Relaxed structures: P63/mmc Mg(10-11) on P42/mnm CrO2(110)

4 cells of Mg(10-11) on 4 of CrO2(110), with [1-210] along [1-10]; the film is strained by −0.8% and −1.2% in the plane and +0.8% along its normal. The learned potential PET-MAD placed the film on the substrate, for up to three pairs of terminations. DFT then relaxed up to 6 Å on each side of the interface, with the rest of the substrate held and the rest of the film rigid, and the same atoms of each slab alone.

The interface (32 Cr, 40 Mg and 64 O atoms), relaxed in r2SCAN+rVV10:
136
Lattice="0 6.2314 0 -11.6566 0 0 0 0 35.84" pbc="T T F"
O -8.742 0 6.51
O -5.828 0 6.51
O -2.914 0 6.51
O 0 0 6.51
Cr -10.2 0 7.74
Cr -7.285 0 7.74
Cr -4.371 0 7.74
Cr -1.457 0 7.74
O -10.2 1.886 7.74
O -7.285 1.886 7.74
O -4.371 1.886 7.74
O -1.457 1.886 7.74
Cr -8.742 3.116 7.74
Cr -5.828 3.116 7.74
Cr -2.914 3.116 7.74
Cr 0 3.116 7.74
O -10.2 4.346 7.74
O -7.285 4.346 7.74
O -4.371 4.346 7.74
O -1.457 4.346 7.74
O -8.742 0 8.97
O -5.828 0 8.97
O -2.914 0 8.97
O 0 0 8.97
O -8.742 3.116 9.626
O -5.828 3.116 9.626
O -2.914 3.116 9.626
O 0 3.116 9.626
Cr -8.742 0 10.855
Cr -5.828 0 10.855
Cr -2.914 0 10.855
Cr 0 0 10.855
O -10.2 1.23 10.855
O -7.285 1.23 10.855
O -4.371 1.23 10.855
O -1.457 1.23 10.855
Cr -10.2 3.116 10.855
Cr -7.285 3.116 10.855
Cr -4.371 3.116 10.855
Cr -1.457 3.116 10.855
O -10.2 5.002 10.855
O -7.285 5.002 10.855
O -4.371 5.002 10.855
O -1.457 5.002 10.855
O -8.742 3.116 12.085
O -5.828 3.116 12.085
O -2.914 3.116 12.085
O 0 3.116 12.085
O -8.742 0 12.741
O -5.828 0 12.741
O -2.914 0 12.741
O 0 0 12.741
Cr -10.2 0 13.945
Cr -7.286 0 13.948
Cr -4.37 0 13.942
Cr -11.655 3.116 13.933
Cr -8.744 3.116 13.932
Cr -5.823 3.116 13.947
Cr -2.92 3.116 13.95
Cr -1.458 0 13.95
O -10.199 1.886 13.968
O -7.283 1.889 13.988
O -4.372 1.886 13.976
O -1.459 1.889 13.993
O -10.199 4.345 13.968
O -7.284 4.343 13.988
O -4.371 4.345 13.976
O -1.459 4.342 13.992
O -11.65 0 15.215
O -8.749 0 15.213
O -5.825 0 15.214
O -2.92 0 15.217
O -11.646 3.115 15.895
O -8.753 3.115 15.893
O -5.782 3.116 15.935
O -2.957 3.116 15.938
Cr -5.813 0 17.003
Cr -2.923 0 17.013
Cr -10.2 3.115 17.038
Cr -7.268 3.115 17.005
Cr -1.469 3.115 17.014
Cr -11.65 6.231 17.014
Cr -8.748 6.231 17.012
Cr -4.371 3.116 17.183
O -10.198 1.23 17.443
O -7.295 1.22 17.38
O -1.444 1.222 17.38
O -10.198 5 17.443
O -7.295 5.01 17.38
O -1.444 5.008 17.381
O -4.374 1.189 17.565
O -4.374 5.044 17.57
O -5.925 3.115 18.673
O -2.82 3.115 18.683
O -8.749 3.115 18.84
O -0.001 3.115 18.824
Mg -7.224 1.698 19.32
Mg -1.544 1.683 19.328
Mg -7.225 4.532 19.32
Mg -1.544 4.546 19.328
Mg -10.206 1.694 19.406
Mg -10.206 4.535 19.405
Mg -4.353 6.224 19.512
Mg -4.366 3.108 19.903
Mg -0.123 6.227 21.651
Mg -8.671 6.226 21.791
Mg -0.12 3.111 21.93
Mg -5.906 1.512 21.976
Mg -5.907 4.701 21.978
Mg -8.631 3.109 22.133
Mg -2.835 1.524 22.164
Mg -2.835 4.694 22.165
Mg -10.445 1.551 24.259
Mg -4.616 3.109 24.259
Mg -10.445 4.667 24.259
Mg -4.616 6.225 24.259
Mg -7.324 1.551 24.665
Mg -1.496 3.109 24.665
Mg -7.324 4.667 24.665
Mg -1.496 6.225 24.665
Mg -3.325 1.552 26.692
Mg -9.154 3.11 26.692
Mg -3.325 4.667 26.692
Mg -9.154 6.225 26.692
Mg -0.214 1.554 27.106
Mg -6.042 3.112 27.106
Mg -0.214 4.67 27.106
Mg -6.042 6.228 27.106
Mg -7.869 1.553 29.172
Mg -2.04 3.111 29.172
Mg -7.869 4.668 29.172
Mg -2.04 6.226 29.172
Mg -4.729 1.554 29.511
Mg -10.558 3.112 29.511
Mg -4.729 4.67 29.511
Mg -10.558 6.228 29.511

The slab of P42/mnm CrO2(110) alone (32 Cr and 64 O atoms), relaxed in r2SCAN+rVV10:
96
Lattice="0 6.2314 0 -11.6566 0 0 0 0 25.6" pbc="T T F"
O -8.742 0 6.897
O -5.828 0 6.897
O -2.914 0 6.897
O 0 0 6.897
Cr -10.2 0 8.127
Cr -7.285 0 8.127
Cr -4.371 0 8.127
Cr -1.457 0 8.127
O -10.2 1.886 8.127
O -7.285 1.886 8.127
O -4.371 1.886 8.127
O -1.457 1.886 8.127
Cr -8.742 3.116 8.127
Cr -5.828 3.116 8.127
Cr -2.914 3.116 8.127
Cr 0 3.116 8.127
O -10.2 4.346 8.127
O -7.285 4.346 8.127
O -4.371 4.346 8.127
O -1.457 4.346 8.127
O -8.742 0 9.356
O -5.828 0 9.356
O -2.914 0 9.356
O 0 0 9.356
O -8.742 3.116 10.012
O -5.828 3.116 10.012
O -2.914 3.116 10.012
O 0 3.116 10.012
Cr -8.742 0 11.242
Cr -5.828 0 11.242
Cr -2.914 0 11.242
Cr 0 0 11.242
O -10.2 1.23 11.242
O -7.285 1.23 11.242
O -4.371 1.23 11.242
O -1.457 1.23 11.242
Cr -10.2 3.116 11.242
Cr -7.285 3.116 11.242
Cr -4.371 3.116 11.242
Cr -1.457 3.116 11.242
O -10.2 5.002 11.242
O -7.285 5.002 11.242
O -4.371 5.002 11.242
O -1.457 5.002 11.242
O -8.742 3.116 12.472
O -5.828 3.116 12.472
O -2.914 3.116 12.472
O 0 3.116 12.472
O -8.742 0 13.128
O -5.828 0 13.128
O -2.914 0 13.128
O 0 0 13.128
Cr -10.198 0 14.313
Cr -7.286 0 14.312
Cr -4.37 0 14.313
Cr -1.458 0 14.312
O -10.199 1.886 14.377
O -7.284 1.882 14.36
O -4.371 1.886 14.376
O -1.456 1.882 14.36
Cr -8.736 3.116 14.39
Cr -5.832 3.116 14.388
Cr -2.908 3.116 14.39
Cr -0.004 3.115 14.388
O -10.199 4.345 14.376
O -7.284 4.349 14.36
O -4.371 4.345 14.376
O -1.456 4.349 14.36
O -8.739 0 15.575
O -5.83 0 15.574
O -2.91 0 15.575
O -0.002 0 15.574
O -8.706 3.115 16.266
O -5.864 3.115 16.273
O -2.877 3.115 16.266
O -0.036 3.115 16.273
Cr -11.649 0 17.328
Cr -8.741 0 17.334
Cr -5.821 0 17.328
Cr -2.913 0 17.334
Cr -10.189 3.116 17.448
Cr -4.361 3.116 17.448
O -10.197 1.198 17.564
O -7.278 1.189 17.602
O -4.369 1.198 17.564
O -1.45 1.189 17.602
O -10.197 5.034 17.564
O -7.278 5.043 17.602
O -4.369 5.034 17.564
O -1.45 5.043 17.602
Cr -7.268 3.116 17.735
Cr -1.44 3.116 17.735
O -8.664 3.116 18.66
O -5.896 3.116 18.68
O -2.835 3.116 18.66
O -0.067 3.116 18.68

The strained slab of P63/mmc Mg(10-11) alone (40 Mg atoms), relaxed in r2SCAN+rVV10:
40
Lattice="0 6.2314 0 -11.6566 0 0 0 0 24" pbc="T T F"
Mg -1.418 1.546 6.825
Mg -7.246 3.104 6.825
Mg -1.418 4.662 6.825
Mg -7.246 6.22 6.825
Mg -9.934 1.546 7.169
Mg -4.106 3.104 7.169
Mg -9.934 4.662 7.169
Mg -4.106 6.22 7.169
Mg -5.932 1.546 9.3
Mg -0.104 3.104 9.3
Mg -5.932 4.662 9.3
Mg -0.104 6.219 9.3
Mg -2.822 1.545 9.703
Mg -8.65 3.103 9.703
Mg -2.822 4.661 9.703
Mg -8.65 6.219 9.703
Mg -10.483 1.545 11.797
Mg -4.654 3.103 11.797
Mg -10.483 4.661 11.797
Mg -4.654 6.219 11.797
Mg -7.362 1.545 12.203
Mg -1.534 3.103 12.203
Mg -7.362 4.661 12.203
Mg -1.534 6.219 12.203
Mg -3.364 1.546 14.23
Mg -9.192 3.104 14.23
Mg -3.364 4.662 14.23
Mg -9.192 6.22 14.23
Mg -0.252 1.548 14.644
Mg -6.08 3.106 14.644
Mg -0.252 4.664 14.644
Mg -6.08 6.222 14.644
Mg -7.907 1.547 16.71
Mg -2.078 3.105 16.71
Mg -7.907 4.663 16.71
Mg -2.078 6.22 16.71
Mg -4.768 1.548 17.049
Mg -10.596 3.106 17.049
Mg -4.768 4.664 17.049
Mg -10.596 6.222 17.049
